Relaxed structures: Pmmn Cu3Sn(001) on P4/mmm Sr2Nb5O9(001)

3 cells of Cu3Sn(001) on 4 of Sr2Nb5O9(001), with [100] along [100]; the film is strained by +1.1% and −3.3% in the plane and +1.5% along its normal. The learned potential PET-MAD placed the film on the substrate, for up to three pairs of terminations. DFT then relaxed up to 6 Å on each side of the interface, with the rest of the substrate held and the rest of the film rigid, and the same atoms of each slab alone.

The interface (54 Cu, 20 Nb, 36 O, 18 Sn and 8 Sr atoms), relaxed in r2SCAN+rVV10:
136
Lattice="4.14 0 0 0 16.5601 0 0 0 38.4" pbc="T T F"
O 2.065 0.003 6.56
O 0.001 2.073 6.562
O 2.065 4.143 6.56
O 0.001 6.213 6.562
O 2.065 8.283 6.56
O 0.001 10.353 6.562
O 2.065 12.423 6.56
O 0.001 14.493 6.562
Nb 2.075 2.077 6.681
Nb 2.075 6.217 6.681
Nb 2.075 10.357 6.681
Nb 2.075 14.497 6.681
Nb 0.001 2.069 8.62
Nb 2.073 4.134 8.62
Nb 0.001 6.209 8.62
Nb 2.073 8.274 8.62
Nb 0.001 10.349 8.62
Nb 2.073 12.414 8.62
Nb 0.001 14.489 8.62
Nb 2.073 16.554 8.62
O 0.001 -0.001 8.744
O 0.001 4.139 8.744
O 0.001 8.279 8.744
O 0.001 12.419 8.744
Nb 2.072 2.071 10.66
Nb 2.072 6.21 10.66
Nb 2.072 10.351 10.66
Nb 2.072 14.491 10.66
O 2.07 0 10.81
O 0 2.07 10.81
O 2.07 4.14 10.81
O 0 6.21 10.81
O 2.07 8.28 10.81
O 0 10.35 10.81
O 2.07 12.42 10.81
O 0 14.49 10.81
Sr 0.005 4.117 12.576
Sr 0.009 8.221 12.622
Sr 0.004 12.4 12.561
Sr 0.011 16.475 12.644
O 2.066 2.284 12.749
O 2.074 6.062 12.742
O 2.075 10.521 12.714
O 2.077 14.387 12.735
O 2.082 0.015 14.373
O 2.083 8.254 14.355
O 0.011 10.276 14.628
O 0.004 2.025 14.677
Nb 2.085 1.984 14.672
O 0.009 6.137 14.681
Nb 2.084 6.153 14.705
Nb 2.084 10.252 14.651
O 0.012 14.405 14.671
Nb 2.084 14.416 14.714
O 2.084 4.13 14.943
O 2.085 12.391 14.88
O 2.075 6.64 16.542
Sr 0.014 8.283 16.511
O 2.078 10.044 16.542
Sr 0.018 12.13 16.48
O 2.083 14.967 16.496
O 2.056 1.851 16.611
Sr 0.024 3.981 16.583
Sr 0.018 16.394 16.581
Sn 2.093 1.641 18.945
Sn 2.092 7.023 19.024
Cu 2.092 9.821 19.008
Sn 2.092 12.68 19.006
Cu 2.093 15.475 19.207
Cu 2.094 4.32 19.345
Cu 0.023 8.539 19.724
Cu 0.022 11.064 19.728
Cu 0.023 14.21 19.75
Cu 0.024 0.22 19.781
Cu 0.024 3.01 19.787
Cu 0.023 5.614 19.762
Cu 2.094 11.235 21.241
Cu 2.094 8.53 21.325
Cu 2.094 13.992 21.302
Cu 2.094 0.229 21.397
Cu 2.094 2.882 21.417
Cu 2.094 5.797 21.413
Cu 0.024 12.618 21.769
Cu 0.024 7.15 21.886
Cu 0.024 1.57 21.973
Sn 0.024 4.353 22.222
Sn 0.024 9.902 22.256
Sn 0.024 15.36 22.253
Sn 2.094 7.128 23.74
Sn 2.094 12.627 23.677
Sn 2.094 1.587 23.774
Cu 2.094 4.362 23.998
Cu 2.094 9.882 24.016
Cu 2.094 15.378 24.016
Cu 0.025 0.184 24.671
Cu 0.024 3.002 24.668
Cu 0.025 5.705 24.671
Cu 0.024 8.522 24.668
Cu 0.025 11.225 24.671
Cu 0.024 14.042 24.668
Cu 2.094 0.242 26.165
Cu 2.094 2.944 26.164
Cu 2.094 5.762 26.165
Cu 2.094 8.464 26.164
Cu 2.094 11.282 26.165
Cu 2.094 13.984 26.164
Cu 0.024 1.594 26.852
Cu 0.024 7.114 26.852
Cu 0.024 12.634 26.852
Sn 0.024 4.353 27.07
Sn 0.024 9.873 27.07
Sn 0.024 15.393 27.07
Sn 2.095 1.592 28.565
Sn 2.095 7.112 28.565
Sn 2.095 12.632 28.565
Cu 2.093 4.354 28.846
Cu 2.093 9.874 28.846
Cu 2.093 15.394 28.846
Cu 0.025 0.151 29.469
Cu 0.024 3.033 29.468
Cu 0.025 5.671 29.469
Cu 0.024 8.553 29.468
Cu 0.025 11.191 29.469
Cu 0.024 14.073 29.468
Cu 2.094 0.251 30.982
Cu 2.094 2.935 30.98
Cu 2.094 5.771 30.982
Cu 2.094 8.455 30.98
Cu 2.094 11.291 30.982
Cu 2.094 13.975 30.98
Cu 0.024 1.592 31.515
Cu 0.024 7.112 31.515
Cu 0.024 12.632 31.515
Sn 0.022 4.354 31.944
Sn 0.022 9.874 31.944
Sn 0.022 15.395 31.944

The strained slab of Pmmn Cu3Sn(001) alone (54 Cu and 18 Sn atoms), relaxed in r2SCAN+rVV10:
72
Lattice="4.14 0 0 0 16.5601 0 0 0 26.88" pbc="T T F"
Sn 2.102 1.606 6.745
Sn 2.102 7.126 6.745
Sn 2.102 12.646 6.745
Cu 2.102 4.367 7.305
Cu 2.102 9.886 7.305
Cu 2.102 15.406 7.304
Cu 0.032 0.226 7.84
Cu 0.032 2.986 7.84
Cu 0.032 5.747 7.841
Cu 0.032 8.506 7.841
Cu 0.032 11.266 7.84
Cu 0.032 14.027 7.84
Cu 2.102 0.315 9.299
Cu 2.102 2.897 9.3
Cu 2.102 5.835 9.3
Cu 2.102 8.417 9.3
Cu 2.102 11.356 9.3
Cu 2.102 13.938 9.3
Cu 0.032 1.606 9.985
Cu 0.032 7.126 9.986
Cu 0.032 12.647 9.985
Sn 0.032 4.366 10.234
Sn 0.032 9.887 10.234
Sn 0.032 15.407 10.234
Sn 2.102 1.605 11.746
Sn 2.102 7.125 11.747
Sn 2.102 12.645 11.746
Cu 2.102 4.365 12.022
Cu 2.102 9.885 12.022
Cu 2.102 15.405 12.022
Cu 0.032 0.196 12.68
Cu 0.031 3.014 12.677
Cu 0.032 5.716 12.68
Cu 0.031 8.534 12.677
Cu 0.032 11.236 12.68
Cu 0.031 14.054 12.677
Cu 2.102 0.254 14.174
Cu 2.102 2.956 14.173
Cu 2.102 5.774 14.174
Cu 2.102 8.476 14.173
Cu 2.102 11.294 14.174
Cu 2.102 13.996 14.173
Cu 0.032 1.605 14.861
Cu 0.032 7.125 14.861
Cu 0.032 12.645 14.861
Sn 0.031 4.365 15.079
Sn 0.031 9.885 15.079
Sn 0.031 15.405 15.079
Sn 2.103 1.604 16.574
Sn 2.103 7.124 16.574
Sn 2.103 12.644 16.574
Cu 2.101 4.365 16.855
Cu 2.101 9.885 16.855
Cu 2.101 15.405 16.855
Cu 0.032 0.163 17.478
Cu 0.031 3.044 17.477
Cu 0.032 5.683 17.478
Cu 0.031 8.564 17.477
Cu 0.032 11.203 17.478
Cu 0.031 14.084 17.477
Cu 2.102 0.262 18.991
Cu 2.102 2.947 18.989
Cu 2.102 5.782 18.991
Cu 2.102 8.467 18.989
Cu 2.102 11.302 18.991
Cu 2.102 13.987 18.989
Cu 0.031 1.604 19.525
Cu 0.031 7.124 19.525
Cu 0.031 12.644 19.525
Sn 0.029 4.366 19.953
Sn 0.029 9.886 19.953
Sn 0.029 15.406 19.953

The interface (54 Cu, 20 Nb, 36 O, 18 Sn and 8 Sr atoms), relaxed in r2SCAN+rVV10:
136
Lattice="4.14 0 0 0 16.5601 0 0 0 38.4" pbc="T T F"
O 2.045 2.054 6.578
O 2.045 6.194 6.578
O 2.045 10.334 6.578
O 2.045 14.474 6.578
Sr 0.017 0.004 6.915
Sr 0.017 4.144 6.915
Sr 0.017 8.284 6.915
Sr 0.017 12.424 6.915
Nb 2.071 2.069 8.527
O 4.137 2.071 8.525
O 2.075 4.136 8.524
Nb 2.071 6.209 8.527
O 4.137 6.211 8.525
O 2.075 8.276 8.524
Nb 2.071 10.349 8.527
O 4.137 10.351 8.525
O 2.075 12.416 8.524
Nb 2.071 14.489 8.527
O 4.137 14.491 8.525
O 2.075 16.556 8.524
O 2.061 2.063 10.481
O 2.061 6.204 10.481
O 2.061 10.344 10.481
O 2.061 14.484 10.481
Sr 0.005 0.003 10.71
Sr 0.005 4.143 10.71
Sr 0.005 8.284 10.71
Sr 0.005 12.424 10.71
O 4.138 2.056 12.421
O 2.07 4.13 12.397
O 4.138 6.207 12.386
O 2.07 8.284 12.389
O 4.138 10.361 12.41
O 2.07 12.422 12.425
O 4.138 14.491 12.448
O 2.07 16.556 12.432
Nb 2.068 2.061 12.587
Nb 2.068 6.207 12.569
Nb 2.068 10.354 12.58
Nb 2.068 14.49 12.602
O 4.139 4.138 14.51
Nb 0 6.208 14.541
O 4.139 8.28 14.503
Nb 2.069 0 14.624
Nb 0 2.071 14.597
Nb 2.069 4.129 14.569
Nb 2.069 8.287 14.559
Nb 0 10.349 14.581
Nb 2.069 12.418 14.613
O 4.139 12.419 14.551
Nb 0 14.487 14.621
O 4.139 16.558 14.564
O 4.139 2.118 16.645
O 2.07 4.16 16.607
Nb 2.069 6.213 16.625
O 4.139 6.213 16.569
O 2.07 8.262 16.597
O 4.139 10.311 16.622
O 2.07 12.404 16.641
O 2.07 0.006 16.651
Nb 2.069 2.102 16.718
Nb 2.069 10.316 16.703
O 0 14.472 16.697
Nb 2.069 14.481 16.727
Cu 0.001 14.348 18.941
Sn 0.001 0.53 19.035
Sn 0.002 6.054 19.044
Sn 0.001 11.591 19.019
Cu 0.002 3.29 19.142
Cu 0.002 8.82 19.209
Cu 2.071 2.021 19.64
Cu 2.071 10.12 19.638
Cu 2.072 4.565 19.694
Cu 2.071 7.519 19.69
Cu 2.071 13.123 19.672
Cu 2.071 15.561 19.672
Cu 0.002 1.908 21.322
Cu 0.002 4.667 21.328
Cu 0.002 7.426 21.342
Cu 0.002 10.236 21.326
Cu 0.002 13.016 21.277
Cu 0.002 15.668 21.289
Cu 2.072 0.517 21.742
Cu 2.072 11.614 21.764
Cu 2.072 6.049 21.857
Sn 2.072 3.272 22.197
Sn 2.072 8.845 22.173
Sn 2.072 14.344 22.239
Sn 0.002 0.535 23.665
Sn 0.002 6.059 23.692
Sn 0.002 11.586 23.669
Cu 0.002 3.296 23.946
Cu 0.002 8.824 23.932
Cu 0.002 14.342 23.976
Cu 2.071 1.949 24.619
Cu 2.072 4.652 24.623
Cu 2.071 7.469 24.619
Cu 2.072 10.172 24.623
Cu 2.071 12.989 24.619
Cu 2.072 15.692 24.623
Cu 0.001 1.891 26.115
Cu 0.002 4.709 26.116
Cu 0.001 7.411 26.115
Cu 0.002 10.229 26.116
Cu 0.001 12.931 26.115
Cu 0.002 15.749 26.116
Cu 2.071 0.541 26.803
Cu 2.071 6.061 26.803
Cu 2.071 11.581 26.803
Sn 2.071 3.3 27.021
Sn 2.071 8.821 27.021
Sn 2.071 14.341 27.021
Sn 0.003 0.539 28.516
Sn 0.003 6.059 28.516
Sn 0.003 11.579 28.516
Cu 0.001 3.301 28.798
Cu 0.001 8.821 28.798
Cu 0.001 14.341 28.798
Cu 2.071 1.98 29.419
Cu 2.072 4.618 29.421
Cu 2.071 7.5 29.419
Cu 2.072 10.139 29.421
Cu 2.071 13.02 29.419
Cu 2.072 15.659 29.421
Cu 0.001 1.882 30.931
Cu 0.001 4.718 30.934
Cu 0.001 7.402 30.931
Cu 0.001 10.238 30.934
Cu 0.001 12.922 30.931
Cu 0.001 15.758 30.934
Cu 2.071 0.539 31.467
Cu 2.071 6.059 31.467
Cu 2.071 11.579 31.467
Sn 2.069 3.302 31.895
Sn 2.069 8.822 31.895
Sn 2.069 14.342 31.895
